Relaxed point defects in HgMg24O32Zn7 (P4/mmm)

Each is one defect in a periodic cell, named by the atoms that it adds and removes. Nearby atoms may have rearranged, and its site needn't be the most stable one. Unless it was free, the lattice is the bulk crystal's, which may come from another functional.

O in place of one Mg atom (Hg2Mg47O65Zn14, charge -3, atomic moments summing to 0.9 μB), loosely relaxed in r2SCAN:
128
Lattice="6.0053 6.0053 0 -6.0053 6.0053 0 0 0 17.01" pbc="T T T"
Mg -2.929 2.953 0.007
Hg -0.013 5.78 0.003
Mg 2.962 5.949 0.044
Mg -3.046 6.01 -0.001
O -4.228 7.514 0.042
O -1.521 7.608 0.007
Mg -2.979 9 0.008
Mg 0.012 9.03 0.008
O -1.537 10.424 0.013
O 1.521 10.436 0.002
O -1.815 4.56 0.115
O 4.062 7.376 0.485
Mg 1.473 1.547 2.114
Mg 1.461 4.433 2.139
Mg -4.515 4.515 2.128
Mg -1.527 4.454 2.149
Mg -1.514 7.501 2.137
Mg 1.52 7.5 2.145
O -0.012 9.008 2.137
Mg 4.487 4.521 2.154
O -3.03 6.025 2.178
O -2.998 9 2.232
Mg -1.498 1.547 2.306
O -0.012 3.007 2.327
O 2.9 5.905 2.262
O 2.947 9.04 2.319
O -0.027 6.01 2.363
O -0.003 11.994 2.383
Zn -3.026 6.014 4.228
Zn -0.01 9.01 4.226
Zn 0.005 3.028 4.305
Mg 2.997 3.001 4.286
Mg -5.998 5.997 4.339
Mg -0.011 6.005 4.325
Zn 2.967 5.989 4.268
O -1.512 7.52 4.327
O 1.479 7.525 4.347
Mg 2.97 9.028 4.326
O -1.506 10.491 4.34
O -1.542 4.527 4.356
O 1.502 4.498 4.375
O -4.492 7.504 4.353
O 4.471 7.498 4.366
O 1.482 10.504 4.357
O -0.001 0 6.406
O -0.004 3.005 6.409
O 3.005 3.004 6.42
Mg -1.514 4.514 6.399
Mg 1.507 4.506 6.407
O -3.005 6.01 6.431
O -0.004 6.011 6.403
O 3.001 6.007 6.426
Mg -4.493 7.508 6.399
Mg -1.505 7.516 6.39
Mg 1.494 7.517 6.4
Mg 4.496 7.508 6.401
O -0.003 9.009 6.426
O 2.998 9.011 6.429
Mg -1.502 10.499 6.396
Mg 1.499 10.507 6.406
O -1.502 1.536 8.49
O 1.522 1.535 8.492
Mg -2.997 3.007 8.499
Zn 0.013 3.011 8.48
O -4.476 4.487 8.497
O -1.503 4.482 8.491
O 1.525 4.491 8.491
Zn -5.992 6.003 8.495
Zn -2.988 6.016 8.488
Zn 0.002 6.03 8.495
Zn 3.018 6.017 8.486
O -1.512 7.538 8.493
O 1.529 7.532 8.497
Mg -2.99 9.013 8.494
Zn 0.007 9.013 8.502
O -1.513 10.495 8.495
O -2.988 6.007 10.532
O 3.028 6.023 10.537
O -2.997 3.004 10.57
O 0.015 3.007 10.564
Mg -4.486 4.505 10.601
Mg -1.518 4.53 10.584
Mg 1.543 4.533 10.569
O -5.995 6.005 10.587
O 0.009 6.016 10.586
Mg -4.456 7.489 10.585
Mg -1.496 7.514 10.613
Mg 1.507 7.519 10.608
Mg 4.499 7.502 10.579
O -2.985 9.012 10.566
O 0.011 9.012 10.575
Mg -1.489 10.5 10.606
Zn 0.037 3.024 12.556
O -1.531 4.529 12.618
O 1.615 4.592 12.583
O -4.429 7.464 12.613
O 4.483 7.49 12.633
Mg -3.002 3.042 12.703
O -4.488 4.497 12.665
Mg -5.946 6.001 12.665
Mg 0.007 5.984 12.691
Zn 3.023 6.01 12.72
O -1.473 7.53 12.684
O 1.52 7.531 12.677
Mg -2.998 9.006 12.723
O -1.472 10.5 12.675
Zn -2.965 6.007 12.822
Zn 0.024 9.013 12.783
O 0.27 3.197 14.38
O -5.988 5.99 14.629
O 0.043 6.042 14.663
Mg 4.48 7.465 14.676
Mg 1.591 4.535 14.843
O -2.934 9.03 14.792
O 2.971 9.004 14.752
Mg 1.432 1.645 14.949
Mg -4.473 4.533 14.892
O -3 6.021 14.886
O 3.04 6.024 14.889
Mg -1.5 7.488 14.881
Mg 1.5 7.535 14.874
O 0.015 9.022 14.882
Mg -1.457 10.503 14.874
Mg -1.36 4.266 15.033
O -0.697 2.479 16.058
Hg -0.091 0.334 17.001
O 1.743 4.465 16.992
O 1.504 7.596 17

O in place of one Hg atom (HgMg48O65Zn14, charge -2), loosely relaxed in r2SCAN:
128
Lattice="6.0053 6.0053 0 -6.0053 6.0053 0 0 0 17.01" pbc="T T T"
O -1.603 1.642 0.013
Mg -2.997 3.02 -0.001
O -4.389 4.411 0.018
Mg -3.124 5.996 0
Hg 0.021 6.016 0.001
O 1.601 7.614 -0.002
Mg 0.011 9.163 0.005
O -1.709 10.2 0.453
Mg 1.447 1.447 2.077
Mg -1.458 1.465 2.067
O 0.006 3.012 2.107
Mg -4.542 4.542 2.075
Mg -1.515 4.489 2.139
Mg 1.54 4.482 2.142
O -2.998 6.005 2.113
O 2.998 6.022 2.146
Mg -1.52 7.533 2.144
O -2.992 3.01 2.222
Mg 1.533 7.531 2.152
O 0.03 8.981 2.17
O 0.007 6.002 2.345
O -3.034 8.969 2.259
Mg -1.454 10.551 2.316
O -0.003 12.005 2.35
Zn 0.008 2.994 4.218
Zn -3.009 6.006 4.218
Mg 0.02 0.02 4.316
O -1.498 1.517 4.316
Mg -2.993 3.009 4.265
O -4.487 4.504 4.317
O -1.5 4.498 4.302
O 1.513 4.501 4.311
O 4.495 4.497 4.343
Mg 0.002 6.002 4.312
Zn 3.003 6.036 4.262
O -4.5 7.509 4.326
O -1.504 7.51 4.314
O 1.516 7.511 4.323
Mg -3.02 8.987 4.291
Zn 0.033 9.001 4.263
O 0.004 0.005 6.393
Mg -1.499 1.514 6.391
Mg 1.507 1.508 6.398
O -2.998 3.008 6.408
O 0.004 3.01 6.407
O 3.004 3.004 6.413
Mg -4.492 4.507 6.389
Mg -1.501 4.504 6.384
Mg 1.506 4.503 6.39
Mg 4.503 4.505 6.397
O -2.997 6.009 6.405
O 0.004 6.008 6.386
O 3.005 6.011 6.412
Mg -1.503 7.51 6.39
Mg 1.51 7.515 6.397
O 0.005 9.01 6.408
Zn 0.008 0.018 8.495
O -1.515 1.533 8.5
O 1.526 1.533 8.5
Mg -2.998 3.014 8.5
Zn 0.004 3.023 8.498
Mg 3.007 3.013 8.5
O -4.479 4.497 8.498
O -1.516 4.499 8.5
O 1.526 4.502 8.501
O 4.489 4.497 8.499
Zn -2.993 6.019 8.497
Zn 0.002 6.016 8.499
Zn 3.007 6.022 8.498
O -1.511 7.536 8.5
O 1.522 7.535 8.5
Zn 0.007 9.021 8.497
O 0.004 0.011 10.6
Mg -1.504 1.521 10.607
Mg 1.509 1.518 10.604
O -3.002 3.011 10.59
O 0 3.015 10.591
O 3.005 3.011 10.587
Mg -4.492 4.507 10.606
Mg -1.507 4.507 10.617
Mg 1.503 4.506 10.613
Mg 4.502 4.507 10.601
O -3 6.014 10.592
O 0 6.012 10.616
O 3.001 6.014 10.589
Mg -1.506 7.515 10.613
Mg 1.507 7.52 10.605
O 0.002 9.012 10.585
Mg 0.024 0.033 12.661
O -1.509 1.525 12.675
O 1.52 1.535 12.676
Mg -3.001 3.016 12.745
Mg 2.992 2.998 12.716
O -4.495 4.503 12.675
O -1.513 4.509 12.701
O 1.508 4.502 12.694
O 4.497 4.499 12.656
Mg -0.005 6.008 12.689
Zn 3.001 6.045 12.739
O -1.51 7.521 12.696
O 1.505 7.522 12.683
Zn 0.031 9.011 12.741
Zn -0.011 2.998 12.785
Zn -3.028 6.009 12.785
O 0.036 0.055 14.588
Mg 4.542 4.547 14.683
O -0.007 6.01 14.657
O -3.002 3.014 14.795
O 3.027 3.031 14.801
O 2.971 6.025 14.84
Mg 1.456 1.464 14.918
O 0.009 3.019 14.897
Mg -1.526 4.488 14.866
Mg 1.519 4.505 14.853
O -3 6.017 14.893
Mg -1.509 7.525 14.859
Mg 1.528 7.539 14.855
O 0.006 8.993 14.866
Mg 4.557 7.451 14.955
Mg 1.427 10.579 14.963
O 4.994 5.076 16.477
O 1.544 1.554 17.002
Mg -0.016 2.885 17.008
O -1.584 4.43 17.006
O 1.628 4.409 16.989
Mg 3.181 6.01 17.003
O -1.618 7.583 16.994
Mg -3.08 8.924 16.992

O in place of one Hg atom (HgMg48O65Zn14, charge -1, atomic moments summing to 0.9 μB), loosely relaxed in r2SCAN:
128
Lattice="6.0053 6.0053 0 -6.0053 6.0053 0 0 0 17.01" pbc="T T T"
Mg -0.016 2.841 0.006
O 1.621 4.43 0.011
Hg -0.031 5.971 0.005
Mg 3.023 6.095 0.034
O 1.579 7.593 0.001
O 4.398 7.587 0.014
Mg 3.01 8.99 0
O 4.207 4.424 0.349
Mg 1.437 1.453 2.086
O -0.015 3.013 2.09
O -3.014 6.016 2.089
Mg 4.529 7.466 2.09
O -0.011 9.021 2.098
Mg 1.442 10.556 2.096
O 2.981 3.002 2.213
Mg -1.544 4.489 2.156
Mg 1.51 4.489 2.173
O 2.959 6.037 2.157
Mg -1.534 7.544 2.159
Mg 1.502 7.538 2.194
O 2.982 9.019 2.196
Mg 4.521 4.559 2.302
O -0.018 6.018 2.327
O 5.985 6.003 2.328
Zn -0.025 2.999 4.221
Zn -3.032 6.016 4.22
Mg 0.004 0.024 4.306
O -1.518 1.522 4.301
O 1.495 1.515 4.297
Mg -3.011 3.016 4.266
Mg 2.976 2.995 4.282
O -4.506 4.507 4.298
O -1.522 4.508 4.284
O 1.492 4.503 4.296
O 4.483 4.502 4.33
Mg -0.018 6.011 4.309
Zn 2.99 6.041 4.271
O -1.518 7.525 4.291
O 1.487 7.532 4.306
Zn 0.001 9.031 4.268
O -0.003 0.01 6.378
Mg -1.505 1.52 6.388
Mg 1.5 1.514 6.388
O -3.006 3.012 6.397
O -0.005 3.014 6.391
O 2.997 3.01 6.4
Mg -4.499 4.513 6.387
Mg -1.51 4.509 6.381
Mg 1.497 4.506 6.385
Mg 4.496 4.51 6.399
O -3.004 6.015 6.387
O -0.005 6.014 6.372
O 2.996 6.017 6.396
Mg -1.511 7.516 6.384
Mg 1.499 7.522 6.394
O -0.003 9.018 6.399
Zn 0.009 0.027 8.489
O -1.513 1.535 8.497
O 1.522 1.536 8.497
Mg -2.997 3.016 8.497
Zn 0.004 3.033 8.491
Mg 3.005 3.016 8.498
O -4.479 4.504 8.496
O -1.517 4.504 8.497
O 1.524 4.507 8.496
O 4.489 4.504 8.498
Zn -2.994 6.029 8.489
Zn 0 6.025 8.492
Zn 3.007 6.03 8.492
O -1.511 7.54 8.497
O 1.52 7.538 8.497
Zn 0.008 9.034 8.493
Mg -1.493 1.516 10.606
Mg 1.515 1.515 10.604
O -2.993 3.006 10.599
O 0.01 3.01 10.604
Mg -4.485 4.508 10.604
Mg -1.495 4.503 10.614
Mg 1.511 4.503 10.613
O -5.993 6.013 10.615
O -2.99 6.012 10.602
O 0.009 6.009 10.625
O 3.011 6.01 10.595
Mg -1.496 7.513 10.61
Mg 1.516 7.512 10.604
O -2.993 9.014 10.599
O 0.012 9.011 10.599
Mg -1.495 10.511 10.6
O -1.495 1.509 12.7
Mg -2.98 3.001 12.735
O -4.472 4.497 12.695
O -1.489 4.493 12.717
O 1.529 4.498 12.719
Mg -5.972 6.027 12.672
Mg 0.012 5.996 12.696
Zn 3.034 6.017 12.738
O -4.469 7.527 12.703
O -1.492 7.516 12.71
O 1.533 7.5 12.702
Mg -2.995 9.004 12.726
Zn 0.046 9.005 12.732
O -1.492 10.502 12.679
Zn 0.017 2.981 12.785
Zn -2.99 6.007 12.763
O -5.957 6.032 14.622
O 0.021 6 14.682
Mg -1.422 10.543 14.718
Mg -1.517 4.477 14.849
Mg -1.5 7.525 14.841
Mg 1.538 7.515 14.823
O -2.959 9.037 14.835
O 3.009 9 14.81
O 0.014 3.005 14.926
Mg -4.528 4.538 14.891
Mg 1.538 4.489 14.858
O -2.984 6.012 14.908
O 3.033 5.987 14.924
Mg 4.561 7.446 14.943
Mg -4.535 7.461 14.916
O 0.028 8.975 14.862
O -0.727 10.947 16.603
Mg 2.93 2.93 17.003
O -4.406 4.409 17.002
O -1.64 4.433 17.008
Mg -3.135 6.007 17.006
O -4.449 7.555 17.004
O -1.566 7.662 17
Mg 0.078 9.019 16.995

O in place of one Zn atom (Hg2Mg48O65Zn13, charge -2), loosely relaxed in r2SCAN:
128
Lattice="6.0053 6.0053 0 -6.0053 6.0053 0 0 0 17.01" pbc="T T T"
Hg 0.002 0.036 0.031
Mg -2.991 3.012 0.009
Mg 3.007 3.012 0.009
Hg 0.004 5.988 0.04
O 0.023 3.022 1.909
O -2.996 6.019 2.028
Mg -4.472 4.51 2.14
O 3.003 6.013 2.053
O 0.007 9.011 2.054
Mg 1.479 1.564 2.236
O -3.014 3.022 2.167
O 2.999 3.005 2.185
Mg 1.468 4.444 2.23
Mg 4.486 4.51 2.211
Mg -1.516 7.517 2.187
Mg 1.535 7.523 2.18
Mg -1.44 1.592 2.289
Mg -1.46 4.449 2.279
O -5.963 6.002 2.327
O 0.018 6.017 2.342
O -1.295 2.394 4.258
Mg 2.945 2.996 4.309
Mg -3.072 3.145 4.307
O 1.537 4.534 4.3
O -1.623 4.713 4.301
Mg -5.853 5.934 4.332
Zn 2.867 5.922 4.283
Mg -0.013 5.958 4.333
Zn -2.985 6.074 4.285
O 4.504 6.917 4.335
O -4.398 7.418 4.301
O -1.466 7.558 4.299
O 1.538 7.552 4.296
Zn -0.016 8.986 4.282
O -1.494 10.42 4.297
O 1.469 10.464 4.298
Mg -1.434 1.569 6.333
Mg -1.453 4.459 6.34
Mg 1.483 1.544 6.372
O -3.009 3.016 6.425
Mg -4.483 4.515 6.445
Mg 1.47 4.457 6.375
Mg 4.501 4.516 6.383
O -5.966 5.996 6.413
O 0.016 6.014 6.391
O 2.998 6.004 6.445
Mg -1.5 7.509 6.405
Mg 1.527 7.509 6.406
O -2.996 9.008 6.421
O 0.016 9.008 6.439
O -2.994 6.014 6.466
O 0.031 3.012 6.574
Zn 0.014 0.031 8.492
Mg -2.978 3.009 8.504
Zn 0.025 3.011 8.536
O -4.474 4.487 8.54
O -1.513 4.508 8.54
O 1.557 4.514 8.544
Zn -2.971 6.013 8.499
Zn 0.023 5.993 8.485
Zn 3.03 6.016 8.48
O -4.449 7.514 8.55
O -1.49 7.539 8.527
O 1.53 7.534 8.527
O 4.487 7.519 8.533
Mg -2.992 9.016 8.503
Zn 0.022 9.018 8.504
O -1.496 10.492 8.521
Mg -1.495 1.506 10.606
O -2.991 3.008 10.621
O 0.014 3.01 10.621
Mg -4.49 4.51 10.606
Mg -1.493 4.513 10.607
Mg 1.523 4.517 10.606
O -5.994 6.013 10.642
O -2.986 6.012 10.634
O 0.013 6.013 10.642
O 3.019 6.014 10.63
Mg -4.483 7.511 10.608
Mg -1.486 7.516 10.604
Mg 1.514 7.513 10.602
O -2.985 9.016 10.62
O 0.014 9.016 10.629
Mg -1.489 10.515 10.601
O -1.491 1.52 12.707
Mg -2.993 3.011 12.706
Zn 0.021 3.014 12.733
O -4.485 4.508 12.708
O -1.492 4.504 12.707
O 1.523 4.508 12.706
Mg -5.993 6.012 12.686
Zn -2.982 6.017 12.732
Mg 0.014 6.016 12.687
Zn 3.023 6.018 12.731
O -4.484 7.522 12.706
O -1.49 7.524 12.708
O 1.52 7.521 12.708
Mg -2.984 9.018 12.705
Zn 0.02 9.02 12.733
O -1.491 10.511 12.708
O -5.997 6.008 14.669
O 0.01 6.018 14.67
Mg -1.51 1.52 14.82
O -3.003 3.009 14.768
Mg -4.486 4.501 14.829
Mg -1.509 4.502 14.818
Mg 1.53 4.506 14.822
Mg 4.502 4.501 14.829
Mg -4.476 7.524 14.82
Mg -1.501 7.526 14.828
Mg 1.519 7.525 14.83
O -2.984 9.017 14.768
O 0.012 3.01 14.864
O -2.992 6.013 14.868
O 3.015 6.015 14.873
O 0.007 9.017 14.886
Mg 0.007 3.013 16.949
O -1.608 4.421 16.906
O 1.629 4.426 16.92
O -4.38 7.606 16.914
O 4.394 7.61 16.923
O -4.406 4.411 16.96
Mg -2.993 6.014 16.993
Mg 3.013 6.017 17.008
O -1.586 7.619 16.965
O 1.6 7.613 16.966
Mg 0.004 9.014 16.998
O -1.587 10.416 16.973

O in place of one Zn atom (Hg2Mg48O65Zn13, charge -4), loosely relaxed in r2SCAN:
128
Lattice="6.0053 6.0053 0 -6.0053 6.0053 0 0 0 17.01" pbc="T T T"
Hg -0.005 0.015 0.017
Hg -0.005 5.991 0.017
O -0.011 3.001 1.92
O -3.016 6.01 1.972
O 2.989 5.998 1.972
O 0.001 9.007 1.994
O 2.995 3.001 2.119
Mg 4.482 4.506 2.146
Mg -1.523 7.503 2.145
O 2.993 9.009 2.127
Mg -1.492 1.551 2.2
Mg 1.467 1.554 2.204
Mg 1.466 4.449 2.202
Mg -4.487 4.501 2.171
Mg -1.49 4.454 2.201
Mg 1.52 7.509 2.17
O 0.006 0.012 2.274
O 0.007 5.992 2.273
Mg 2.987 3 4.212
O -1.657 4.623 4.183
O 1.598 4.583 4.21
Zn 2.978 5.982 4.249
O -4.406 7.422 4.213
O 4.346 7.387 4.182
O -1.447 7.508 4.166
O 1.468 7.54 4.227
O -1.448 10.503 4.166
O 1.467 10.475 4.227
Mg -0.016 0.083 4.275
Mg -2.954 3.003 4.261
Mg -0.014 5.922 4.273
Zn -3.027 6.025 4.251
Zn -0.013 9.006 4.258
O -0.304 3.005 6.114
O -2.732 9.004 6.123
Mg -1.534 1.538 6.239
Mg -1.537 4.47 6.239
Mg 1.4 1.639 6.283
Mg 1.395 4.354 6.272
Mg 4.504 4.506 6.291
O -0.022 6.006 6.319
O 5.979 6 6.319
Mg -1.497 7.503 6.294
O 2.934 9.009 6.347
O -3.005 6 6.382
O 3 6.011 6.381
Mg 1.494 7.502 6.356
O 0.029 9.008 6.364
Mg 1.493 10.515 6.357
O 1.487 3.003 7.624
Zn -0.136 3.004 8.44
Zn -2.989 5.945 8.441
Zn 3.014 6.066 8.436
O -1.563 4.489 8.535
Zn -0.019 6.05 8.457
O -1.493 7.517 8.519
O 4.44 7.522 8.534
O 1.507 7.633 8.492
Mg -2.922 9.012 8.509
Zn 0.011 9.007 8.461
Mg 2.977 9.008 8.465
O 1.508 10.379 8.491
O -1.493 10.499 8.518
Zn -0.027 11.966 8.456
O 1.512 5.015 8.838
O -4.499 6.99 8.83
O 3 3.004 10.638
Mg -4.514 4.532 10.57
Mg -1.502 4.515 10.633
Mg 4.485 4.525 10.634
Mg -1.521 7.488 10.632
Mg 1.492 7.48 10.572
Mg 4.504 7.497 10.632
O 3 9.008 10.646
O -0.02 3.003 10.652
Mg 1.48 4.541 10.666
Mg -4.525 7.47 10.66
O -0.024 9.008 10.657
O -2.96 5.96 10.771
O 5.94 5.959 10.766
O -0.066 6.053 10.764
O 3.046 6.052 10.774
Zn -0.022 3.004 12.728
Mg 3 3.003 12.718
Mg -0.021 6.025 12.722
Mg 5.987 5.988 12.723
Zn -0.014 9.01 12.719
Mg 2.985 9.009 12.705
O -1.504 1.531 12.781
O 1.496 1.518 12.756
O -1.505 4.477 12.78
O 1.496 4.491 12.757
O 4.477 4.482 12.779
Zn -3.009 5.977 12.763
Zn 2.998 6.037 12.764
O -1.529 7.531 12.779
O 1.487 7.533 12.764
O 1.487 10.485 12.764
O -0.009 6.01 14.693
O 5.996 6.003 14.694
Mg -1.526 1.525 14.835
Mg 1.508 1.518 14.826
O 2.993 3.004 14.795
Mg -1.526 4.483 14.835
Mg 1.507 4.489 14.826
Mg 4.483 4.483 14.838
Mg -1.524 7.529 14.838
Mg 1.501 7.531 14.835
O 2.986 9.009 14.796
Mg 1.501 10.487 14.835
O -0.005 3.004 14.899
O -3.013 6.004 14.893
O 2.992 6.008 14.892
O -0.012 9.009 14.916
O -1.622 4.406 16.926
O 1.606 4.404 16.916
O 4.399 4.402 16.948
O -4.399 7.606 16.915
O -1.606 7.609 16.948
O 1.592 7.609 16.945
O 4.382 7.605 16.924
O 1.592 10.407 16.945
Mg -0.004 3.002 16.959
Mg 2.993 3.002 17.001
Mg -3.015 6.005 16.98
Mg 2.991 6.006 16.98
Mg -0.001 9.008 16.984
Mg 2.993 9.008 17.006

O in place of one Zn atom (Hg2Mg48O65Zn13, charge -1, atomic moments summing to 0.9 μB), loosely relaxed in r2SCAN:
128
Lattice="6.0053 6.0053 0 -6.0053 6.0053 0 0 0 17.01" pbc="T T T"
Hg 0.015 0.026 0.012
Hg 0.011 5.991 0.025
Mg -2.993 9.016 0.001
O 0.021 3.014 1.921
Mg -4.466 4.504 2.135
O -2.994 6.017 2.052
O 3.012 6.013 2.073
O 0.016 9.013 2.074
Mg -1.432 1.57 2.201
Mg 1.483 1.563 2.214
O -2.983 3.008 2.205
O 3.005 3.005 2.196
Mg 1.465 4.439 2.213
Mg -1.457 4.458 2.24
Mg 4.491 4.507 2.188
Mg -1.509 7.52 2.167
Mg 1.54 7.522 2.171
O -5.965 6.006 2.333
O 0.02 6.017 2.35
O -1.208 2.433 4.349
Mg 2.944 3.003 4.304
Mg -3.055 3.139 4.314
O 1.537 4.535 4.301
O -1.648 4.725 4.301
Mg -5.871 5.934 4.325
Zn 2.875 5.921 4.259
Mg -0.007 5.958 4.331
Zn -2.986 6.084 4.274
O 4.502 6.994 4.326
O -4.386 7.405 4.304
O 1.544 7.544 4.298
O -1.467 7.56 4.297
Zn -0.012 8.994 4.275
O -1.501 10.446 4.291
O 1.47 10.466 4.297
Mg -1.464 1.541 6.395
Mg 1.482 1.537 6.375
O -3.011 3.016 6.424
O 3.001 3.003 6.415
Mg -4.494 4.509 6.444
Mg -1.472 4.478 6.361
Mg 1.477 4.473 6.375
Mg 4.496 4.514 6.386
O -5.979 6.001 6.404
O 0.01 6.013 6.386
O 3.002 6.009 6.442
Mg -1.497 7.516 6.408
Mg 1.521 7.51 6.406
O 0.01 9.01 6.427
O -2.997 6.014 6.459
O 0.011 3.013 6.577
Zn 0.015 0.016 8.502
O -1.517 1.519 8.526
Mg -2.992 3.009 8.51
Zn 0.021 3.017 8.549
O -4.476 4.492 8.533
O -1.514 4.503 8.527
O 1.54 4.503 8.53
Zn -2.982 6.02 8.505
Zn 0.016 6.006 8.489
Zn 3.015 6.009 8.492
O -4.466 7.526 8.532
O -1.498 7.538 8.521
O 1.526 7.532 8.522
Mg -2.99 9.017 8.503
Zn 0.014 9.018 8.505
O -1.502 10.498 8.516
Mg -1.502 1.502 10.609
O -2.994 3.007 10.612
O 0.009 3.009 10.602
Mg -4.495 4.505 10.61
Mg -1.5 4.512 10.612
Mg 1.52 4.515 10.612
O -5.996 6.012 10.631
O -2.991 6.012 10.615
O 0.008 6.009 10.628
O 3.013 6.01 10.618
Mg -4.486 7.509 10.612
Mg -1.49 7.517 10.608
Mg 1.51 7.512 10.607
O -2.993 9.013 10.613
O 0.01 9.014 10.619
Mg -1.493 10.511 10.606
O -1.488 1.521 12.703
Mg -2.994 3.008 12.705
Zn 0.019 3.013 12.74
O -4.481 4.509 12.706
O -1.492 4.5 12.703
O 1.52 4.505 12.705
Mg -5.995 6.009 12.68
Zn -2.983 6.015 12.736
Mg 0.012 6.015 12.68
Zn 3.022 6.016 12.733
O -4.487 7.519 12.703
O -1.493 7.522 12.706
O 1.52 7.518 12.706
Mg -2.987 9.015 12.707
Zn 0.018 9.017 12.734
O -1.494 10.508 12.706
O -5.993 6.007 14.658
O 0.012 6.016 14.659
Mg -1.507 1.515 14.823
O -2.997 3.007 14.771
Mg -4.483 4.497 14.828
Mg -1.506 4.502 14.824
Mg 1.531 4.503 14.825
Mg -4.473 7.522 14.824
Mg -1.5 7.523 14.83
Mg 1.521 7.523 14.83
O -2.983 9.015 14.772
Mg -1.501 10.504 14.83
O 0.011 3.009 14.868
O -2.991 6.009 14.872
O 3.016 6.014 14.874
O 0.01 9.014 14.887
O -1.602 4.42 16.935
O 1.632 4.425 16.936
O -4.376 7.603 16.93
O 4.401 7.606 16.946
Mg -2.985 3.01 17.001
Mg 0.017 3.013 16.953
O -4.396 4.407 16.978
Mg -2.987 6.014 16.997
Mg 3.015 6.011 17.007
O -1.58 7.617 16.978
O 1.61 7.613 16.982
Mg 0.012 9.013 17.001
O -1.581 10.418 16.985

Mg in place of one O atom (Hg2Mg49O63Zn14, charge +2), loosely relaxed in r2SCAN:
128
Lattice="6.0053 6.0053 0 -6.0053 6.0053 0 0 0 17.01" pbc="T T T"
O 1.609 4.396 0.045
O 1.609 7.623 0.052
Hg -5.983 6.004 0.85
Mg 1.555 10.003 1.719
Mg 1.558 1.98 1.762
O -2.951 6.007 1.976
O -0.032 3.059 2.073
Mg 4.382 4.382 2.131
Mg -1.507 4.515 2.111
O 3.016 6.005 2.114
Mg -1.505 7.496 2.11
Mg 4.378 7.631 2.131
O -0.033 8.949 2.072
O 3.018 3.032 2.24
Mg 1.488 4.586 2.152
Mg 1.487 7.418 2.158
O 3.016 8.983 2.249
O -0.01 6.004 2.326
Mg -4.426 5.977 3.083
O 4.494 4.51 4.246
O -4.569 7.437 4.245
O 4.492 7.505 4.247
Zn -0.014 3.002 4.275
Mg 2.985 3 4.307
O -1.509 4.478 4.286
O 1.494 4.478 4.28
Mg 0.052 6.004 4.323
Zn 2.949 6.005 4.283
O -1.504 7.541 4.283
O 1.494 7.528 4.282
Zn -0.009 9.011 4.277
Mg 2.981 9.014 4.312
O 1.436 10.564 4.284
Zn -2.642 6.013 4.609
Mg 5.719 6.01 4.6
O -3.019 3.019 6.386
O -0.013 2.98 6.375
O 2.984 2.984 6.382
Mg 1.487 4.497 6.423
O -0.027 6.004 6.36
O 2.996 6.004 6.369
Mg 1.487 7.512 6.424
O -0.016 9.028 6.381
Mg 1.477 1.509 6.475
Mg -1.469 4.456 6.49
Mg 4.448 4.469 6.49
O -3.03 6.008 6.477
O 5.963 6.008 6.477
Mg 4.447 7.541 6.491
Mg -1.468 7.554 6.492
Mg 1.477 10.5 6.472
O 1.498 1.526 8.518
O -1.53 4.478 8.513
O 1.495 4.483 8.487
O 4.447 4.476 8.517
Zn -0.015 6.004 8.546
Zn 2.965 6.005 8.544
O -1.531 7.531 8.514
O 1.496 7.525 8.488
O 4.448 7.534 8.518
O 1.498 10.485 8.517
Zn -0.017 2.991 8.555
Mg 2.974 2.998 8.553
Zn -3.028 6.005 8.572
Zn 5.968 6.005 8.574
Zn -0.018 9.018 8.555
Mg 2.974 9.012 8.552
Mg 1.489 1.506 10.635
O -0.013 3.001 10.611
O 2.987 3.003 10.611
Mg -1.516 4.497 10.621
Mg 1.493 4.499 10.619
Mg 4.484 4.502 10.631
O -3.017 6.005 10.609
O -0.01 6.005 10.613
O 2.987 6.005 10.601
O 5.991 6.005 10.63
Mg -1.516 7.513 10.621
Mg 1.493 7.51 10.618
Mg 4.485 7.508 10.63
O -0.013 9.009 10.611
O 2.987 9.007 10.609
Mg 1.489 10.504 10.634
O 1.492 1.51 12.714
Zn -0.019 2.996 12.726
Mg 2.993 3.008 12.702
O -1.519 4.501 12.688
O 1.498 4.502 12.693
O 4.487 4.508 12.711
Zn -3.033 6.005 12.725
Mg -0.009 6.005 12.654
Zn 2.996 6.004 12.723
Mg 5.994 6.005 12.704
O -1.521 7.509 12.688
O 1.498 7.507 12.69
O 4.489 7.502 12.71
Zn -0.022 9.013 12.725
Mg 2.995 9.001 12.7
O 1.493 10.5 12.713
O -0.002 6.005 14.643
Mg -1.521 4.498 14.744
O 6.002 6.005 14.719
Mg -1.525 7.512 14.744
Mg 1.512 7.509 14.747
Mg 1.457 1.471 14.813
O 3.01 3.025 14.769
Mg 1.512 4.5 14.754
Mg 4.541 4.557 14.818
Mg 4.544 7.452 14.816
O 3.013 8.983 14.763
Mg 1.457 10.54 14.807
O -0.011 3.032 14.863
O -2.989 6.005 14.861
O 2.978 6.006 14.903
O -0.012 8.976 14.857
Mg 3.038 3.045 16.775
Mg 3.044 8.962 16.759
O 1.577 1.626 16.879
Mg -0.054 3.013 16.874
Mg -3.029 6.006 16.891
Hg 0.004 6.006 16.922
Mg -0.062 8.993 16.862
O 1.578 10.384 16.859
O -1.549 1.555 16.988
O -1.619 4.395 16.984
Mg 3.048 6.005 16.959
O -1.618 7.612 16.981
O -1.55 10.452 16.984
